Relaxed structures: Pm-3m TmIn3(100) on Fd-3m Bi2Ru2O7(100)

5 cells of TmIn3(100) on 2 of Bi2Ru2O7(100), with [02-1] along [001]; the film is strained by +0.8% and +0.8% in the plane and −0.7% along its normal. The learned potential PET-MAD placed the film on the substrate, for up to three pairs of terminations. DFT then relaxed up to 6 Å on each side of the interface, with the rest of the substrate held and the rest of the film rigid, and the same atoms of each slab alone.

The interface (20 Bi, 45 In, 70 O, 20 Ru and 15 Tm atoms), relaxed in r2SCAN+rVV10:
170
Lattice="7.2593 7.2593 0 -7.2593 7.2593 0 0 0 40.32" pbc="T T F"
Bi -3.632 8.499 7.077
Bi 3.627 8.499 7.077
Ru -0.003 5.698 7.297
Ru -0.003 12.957 7.297
O -3.626 10.527 7.565
O 3.633 10.527 7.565
O 0.001 3.842 7.664
O 0.001 11.102 7.664
O -5.687 5.961 8.133
O -1.583 5.96 8.122
O 1.572 5.961 8.133
O 5.676 5.96 8.122
O -5.622 8.724 8.106
O -1.635 8.719 8.106
O 1.637 8.724 8.106
O 5.624 8.719 8.106
O -3.629 7.377 8.888
O 3.63 7.377 8.888
Bi -1.818 3.436 9.02
Bi 1.819 3.443 9.025
Bi -1.818 10.696 9.02
Bi 1.819 10.702 9.025
Ru -5.436 7.276 9.54
Ru -1.82 7.273 9.537
Ru 1.823 7.276 9.54
Ru 5.439 7.273 9.537
O 0 7.242 10.282
O 0 14.502 10.282
O 0.003 3.594 10.464
O 0.003 10.853 10.464
O -5.15 8.811 10.723
O -2.104 8.813 10.723
O 2.109 8.811 10.723
O 5.155 8.813 10.723
O -5.12 5.89 10.83
O -2.138 5.892 10.829
O 2.139 5.89 10.83
O 5.121 5.892 10.829
O -3.629 3.64 11.385
O 3.63 3.64 11.385
Bi 0 1.887 11.949
Bi 0.002 5.422 11.901
Bi 0 9.147 11.949
Bi 0.002 12.681 11.901
Ru -3.627 5.422 11.987
Ru 3.632 5.422 11.987
Ru -3.628 9.132 11.997
Ru 3.632 9.132 11.997
O -3.63 7.259 12.792
O 3.63 7.259 12.792
O 0 0 13.266
O -2.15 2.15 13.266
O 2.15 2.15 13.266
O -5.109 5.109 13.266
O -2.15 5.109 13.266
O 2.15 5.109 13.266
O 5.109 5.109 13.266
O 0 7.259 13.266
O -2.15 9.409 13.266
O 2.15 9.409 13.266
O 0 3.63 13.741
O 0 10.889 13.741
Ru -1.777 3.62 14.535
Ru 1.809 3.629 14.521
Bi -1.886 7.227 14.453
Bi 1.829 7.16 14.505
Ru -1.829 10.876 14.497
Ru 1.793 10.879 14.489
Bi 5.437 7.219 14.558
Bi -5.48 7.337 14.556
O 3.616 10.804 15.328
O -3.631 10.866 15.296
O 1.357 5.118 15.698
O -1.455 2.123 15.821
O 1.415 2.116 15.768
O -1.607 9.297 15.823
O 1.475 9.408 15.826
O -1.548 12.416 15.812
O -1.489 5.108 15.883
O 1.495 12.351 15.874
O -3.62 7.298 15.958
O 3.603 7.028 16.104
O 0.017 14.456 16.273
O 0.102 7.294 16.365
Bi -3.801 5.289 16.988
Bi 3.455 9.143 16.982
Ru 0.026 1.777 17.056
Bi 3.799 5.169 17.113
Ru 0.063 5.496 17.059
Ru -0.079 9.058 17.089
Bi -3.417 9.024 17.227
Ru -0.077 12.621 17.162
O -0.255 10.823 17.556
O 0.133 3.646 17.914
O 5.507 5.834 18.34
O 1.677 6 18.297
O -1.639 8.451 18.325
O 5.778 8.679 18.341
O 1.533 9.097 18.426
O 1.081 1.254 18.482
O -3.999 7.137 18.468
O 1.501 12.4 18.598
O -1.097 5.689 18.819
Bi -1.936 3.452 19.157
Ru -5.827 6.967 19.364
Ru 2.289 7.51 19.507
Tm 0.839 4.74 19.711
Tm 5.143 7.345 19.733
Tm -2.415 6.932 19.792
Tm 2.093 10.691 19.852
O 3.619 9.098 20.084
O -3.539 4.951 20.335
O 2.24 3.396 20.573
Bi -0.918 10.422 20.626
In 0.219 7.79 21.236
In -5.23 8.598 21.42
In 0.138 13.211 21.589
Tm 3.753 4.048 21.77
In 2.846 6.936 22.024
In -2.859 4.263 22.224
In 5.144 6.372 23.806
In -0.853 10.56 23.762
In 1.864 12.112 23.823
In -0.681 3.313 23.876
In -2.175 6.523 23.861
In -3.762 9.094 23.933
In 3.464 9.183 23.916
In 1.836 4.913 24.042
In -6.678 7.819 24.007
In 0.601 7.785 24.13
In -3.021 4.162 26.09
Tm -3.025 11.416 26.146
In 2.771 7.036 26.217
In -0.147 12.877 26.201
In 1.351 2.671 26.265
Tm -0.176 5.577 26.325
Tm -4.48 7.021 26.272
In -1.593 8.529 26.254
Tm 5.644 8.523 26.268
Tm 1.3 10.011 26.253
In -0.869 3.427 28.471
In 2.035 4.879 28.471
In -2.321 6.331 28.471
In 4.938 6.331 28.471
In -6.676 7.783 28.471
In 0.583 7.783 28.471
In -3.773 9.235 28.471
In 3.487 9.235 28.471
In -0.869 10.686 28.471
In 2.035 12.138 28.471
Tm -0.143 5.603 30.725
Tm -4.499 7.055 30.725
Tm 5.664 8.507 30.725
Tm 1.308 9.959 30.725
Tm -3.047 11.41 30.725
In 1.31 2.701 30.854
In -3.046 4.153 30.854
In 2.761 7.057 30.854
In -1.594 8.509 30.854
In -0.142 12.864 30.854
In -0.866 3.424 33.185
In 2.034 4.875 33.187
In -2.321 6.327 33.187
In 4.941 6.328 33.185
In -6.677 7.779 33.187
In 0.586 7.78 33.185
In -3.77 9.232 33.185
In 3.486 9.231 33.187
In -0.87 10.683 33.187
In 2.037 12.135 33.185

The strained slab of Pm-3m TmIn3(100) alone (45 In and 15 Tm atoms), relaxed in r2SCAN+rVV10:
60
Lattice="7.2593 7.2593 0 -7.2593 7.2593 0 0 0 25.6" pbc="T T F"
In 1.278 2.597 7.019
In -3.078 4.049 7.019
In 2.73 6.952 7.019
In -1.626 8.404 7.019
In -0.174 12.76 7.019
Tm -0.174 5.501 7.25
Tm -4.53 6.952 7.25
Tm 5.633 8.404 7.25
Tm 1.278 9.856 7.25
Tm -3.078 11.308 7.25
In -0.9 3.323 9.384
In 2.004 4.775 9.384
In -2.352 6.227 9.384
In 4.908 6.226 9.384
In -6.707 7.678 9.384
In 0.552 7.678 9.384
In -3.804 9.13 9.384
In 3.456 9.13 9.384
In -0.9 10.582 9.384
In 2.004 12.034 9.384
In 1.278 2.597 11.685
In -3.077 4.048 11.685
Tm -0.173 5.5 11.673
Tm -4.529 6.952 11.673
In 2.73 6.952 11.685
In -1.625 8.404 11.685
Tm 5.634 8.404 11.673
Tm 1.278 9.856 11.673
Tm -3.077 11.308 11.673
In -0.173 12.76 11.685
In -0.899 3.322 13.932
In 2.005 4.774 13.932
In -2.351 6.226 13.932
In 4.908 6.226 13.932
In -6.707 7.678 13.932
In 0.553 7.678 13.932
In -3.803 9.13 13.932
In 3.456 9.13 13.932
In -0.899 10.582 13.932
In 2.005 12.034 13.932
Tm -0.174 5.498 16.186
Tm -4.529 6.95 16.186
Tm 5.634 8.402 16.186
Tm 1.278 9.854 16.186
Tm -3.077 11.306 16.186
In 1.279 2.597 16.314
In -3.076 4.049 16.314
In 2.731 6.952 16.314
In -1.624 8.404 16.314
In -0.172 12.76 16.314
In -0.897 3.319 18.645
In 2.004 4.771 18.648
In -2.352 6.223 18.648
In 4.911 6.223 18.645
In -6.707 7.675 18.648
In 0.555 7.675 18.645
In -3.8 9.127 18.645
In 3.456 9.126 18.648
In -0.9 10.578 18.648
In 2.007 12.03 18.645

The interface (20 Bi, 45 In, 70 O, 20 Ru and 15 Tm atoms), relaxed in r2SCAN+rVV10:
170
Lattice="7.2593 7.2593 0 -7.2593 7.2593 0 0 0 40.32" pbc="T T F"
Bi -3.632 8.499 7.123
Bi 3.627 8.499 7.123
Ru -0.003 5.698 7.343
Ru -0.003 12.957 7.343
O -3.626 10.527 7.611
O 3.633 10.527 7.611
O 0.001 3.842 7.71
O 0.001 11.102 7.71
O -5.687 5.961 8.179
O -1.583 5.96 8.168
O 1.572 5.961 8.179
O 5.676 5.96 8.168
O -5.622 8.724 8.152
O -1.635 8.719 8.152
O 1.637 8.724 8.152
O 5.624 8.719 8.152
O -3.629 7.377 8.934
O 3.63 7.377 8.934
Bi -1.818 3.436 9.066
Bi 1.819 3.443 9.07
Bi -1.818 10.696 9.066
Bi 1.819 10.702 9.07
Ru -5.436 7.276 9.586
Ru -1.82 7.273 9.582
Ru 1.823 7.276 9.586
Ru 5.439 7.273 9.582
O 0 7.242 10.328
O 0 14.502 10.328
O 0.003 3.594 10.51
O 0.003 10.853 10.51
O -5.15 8.811 10.768
O -2.104 8.813 10.768
O 2.109 8.811 10.768
O 5.155 8.813 10.768
O -5.12 5.89 10.876
O -2.138 5.892 10.875
O 2.139 5.89 10.876
O 5.121 5.892 10.875
O -3.629 3.64 11.43
O 3.63 3.64 11.43
Bi 0.002 5.422 11.947
Bi 0.002 12.681 11.947
Bi 0 1.887 11.995
Ru -3.627 5.422 12.032
Ru 3.632 5.422 12.032
Ru -3.628 9.132 12.042
Bi 0 9.147 11.995
Ru 3.632 9.132 12.042
O -3.63 7.259 12.838
O 3.63 7.259 12.838
O 0 0 13.312
O -2.15 2.15 13.312
O 2.15 2.15 13.312
O -5.109 5.109 13.312
O -2.15 5.109 13.312
O 2.15 5.109 13.312
O 5.109 5.109 13.312
O 0 7.259 13.312
O -2.15 9.409 13.312
O 2.15 9.409 13.312
O 0 3.63 13.786
O 0 10.889 13.786
Ru -1.846 3.63 14.589
Ru 1.842 3.627 14.55
Bi -5.405 7.189 14.593
Bi -1.828 7.159 14.637
Bi 5.412 7.315 14.582
Bi 1.827 7.363 14.618
Ru -1.828 10.872 14.566
Ru 1.845 10.892 14.586
O -3.621 3.627 15.176
O 3.638 3.644 15.307
O -1.324 2.184 15.743
O -1.334 5.115 15.74
O 1.549 2.077 15.842
O 1.542 5.141 15.804
O 1.481 9.38 15.847
O -1.358 9.454 15.767
O -1.485 12.37 15.808
O 1.467 12.382 15.839
O -3.639 7.115 16.282
O 7.213 7.239 16.268
O -0.008 7.254 16.275
O 3.652 7.358 16.31
Ru 0.01 1.784 17.015
Ru 0.071 5.423 17.021
Ru -0.043 9.073 17.047
Bi 3.589 5.281 17.078
Ru -0.044 12.711 17.053
Bi -3.943 8.955 17.502
Bi -3.883 5.39 17.617
O 0.057 3.6 17.706
Bi 3.414 9.024 17.71
O -0.099 10.892 17.789
O -1.502 1.688 18.406
O -1.505 5.516 18.368
O 1.566 5.685 18.378
O -5.896 8.611 18.422
O 1.326 8.56 18.365
O -1.595 8.929 18.422
O -1.596 12.897 18.385
O 1.356 13.151 18.363
O 3.688 3.734 18.981
O -3.7 7.141 19.123
O 3.631 7.545 19.36
Bi -1.145 3.617 19.49
O -3.33 3.683 19.512
Bi -1.459 10.926 19.47
In -1.417 7.225 19.591
In 5.927 7.284 19.713
Ru 1.394 7.213 19.827
Ru -5.862 7.156 19.91
In 2.202 4.601 20.248
In 1.489 2.154 21.502
In 0.859 9.321 21.529
In 3.31 7.451 21.619
In 3.623 10.786 21.584
In -3.921 6.756 21.651
In 0.558 12.538 21.665
In -0.065 6.061 21.803
In -0.708 3.258 23.417
In 5.208 6.197 23.617
In -3.438 9.193 23.648
Tm 2.24 4.742 23.68
Tm -6.421 7.63 23.919
Tm -2.096 6.206 24.024
Tm -0.595 10.652 23.992
In 0.812 7.755 24.064
Tm 3.726 9.184 24.101
In 2.275 12.037 24.113
In 1.555 2.617 26.04
In 0.138 5.437 26.086
In 3.033 6.883 26.097
In -1.377 8.439 26.14
In 5.952 8.419 26.094
In -2.869 11.319 26.068
In -2.752 4.05 26.187
In -4.254 7.028 26.157
In 1.536 9.88 26.227
In 0.041 12.803 26.183
In -0.629 3.333 28.384
Tm 2.274 4.785 28.384
Tm -2.081 6.237 28.384
In 5.178 6.237 28.384
Tm -6.437 7.689 28.384
In 0.823 7.689 28.384
In -3.533 9.141 28.384
Tm 3.726 9.141 28.384
Tm -0.629 10.592 28.384
In 2.274 12.044 28.384
In 1.544 2.609 30.703
In -2.811 4.061 30.703
In 0.094 5.511 30.703
In -4.262 6.963 30.703
In 2.996 6.964 30.703
In -1.36 8.416 30.703
In 5.901 8.415 30.703
In 1.546 9.867 30.703
In -2.81 11.319 30.703
In 0.092 12.772 30.703
Tm 2.27 4.785 32.916
Tm -2.085 6.237 32.916
Tm -6.441 7.689 32.916
Tm 3.722 9.141 32.916
Tm -0.633 10.593 32.916
In -0.631 3.334 33.07
In 5.176 6.238 33.07
In 0.82 7.69 33.07
In -3.535 9.142 33.07
In 2.272 12.045 33.07

The strained slab of Pm-3m TmIn3(100) alone (45 In and 15 Tm atoms), relaxed in r2SCAN+rVV10:
60
Lattice="7.2593 7.2593 0 -7.2593 7.2593 0 0 0 25.6" pbc="T T F"
In 1.468 2.458 7.025
In -2.887 3.91 7.03
In 0.017 5.362 7.025
In -4.339 6.813 7.028
In 2.922 6.813 7.028
In -1.434 8.265 7.024
In 5.824 8.264 7.026
In 1.469 9.718 7.027
In -2.887 11.168 7.027
In 0.018 12.62 7.029
In -0.709 3.184 9.364
In 5.098 6.088 9.365
In 0.743 7.539 9.364
In -3.613 8.991 9.364
In 2.194 11.895 9.366
Tm 2.195 4.636 9.521
Tm -2.161 6.088 9.521
Tm -6.517 7.54 9.522
Tm 3.646 8.991 9.521
Tm -0.709 10.443 9.522
In 1.469 2.458 11.71
In -2.887 3.91 11.71
In 0.017 5.362 11.71
In -4.338 6.814 11.71
In 2.921 6.814 11.71
In -1.435 8.265 11.71
In 5.824 8.266 11.71
In 1.469 9.717 11.71
In -2.887 11.169 11.71
In 0.017 12.621 11.71
In -0.709 3.184 13.965
Tm 2.195 4.636 13.965
Tm -2.16 6.088 13.965
In 5.099 6.088 13.965
Tm -6.516 7.54 13.965
In 0.743 7.54 13.965
In -3.612 8.992 13.965
Tm 3.647 8.992 13.965
Tm -0.709 10.443 13.965
In 2.195 11.895 13.965
In 1.465 2.46 16.283
In -2.89 3.912 16.283
In 0.015 5.362 16.283
In -4.341 6.814 16.283
In 2.917 6.815 16.283
In -1.439 8.267 16.283
In 5.822 8.266 16.283
In 1.467 9.718 16.283
In -2.889 11.17 16.283
In 0.013 12.623 16.283
Tm 2.191 4.636 18.497
Tm -2.165 6.088 18.497
Tm -6.52 7.54 18.497
Tm 3.643 8.992 18.497
Tm -0.713 10.444 18.497
In -0.711 3.185 18.651
In 5.097 6.089 18.651
In 0.741 7.541 18.651
In -3.614 8.993 18.651
In 2.193 11.896 18.651
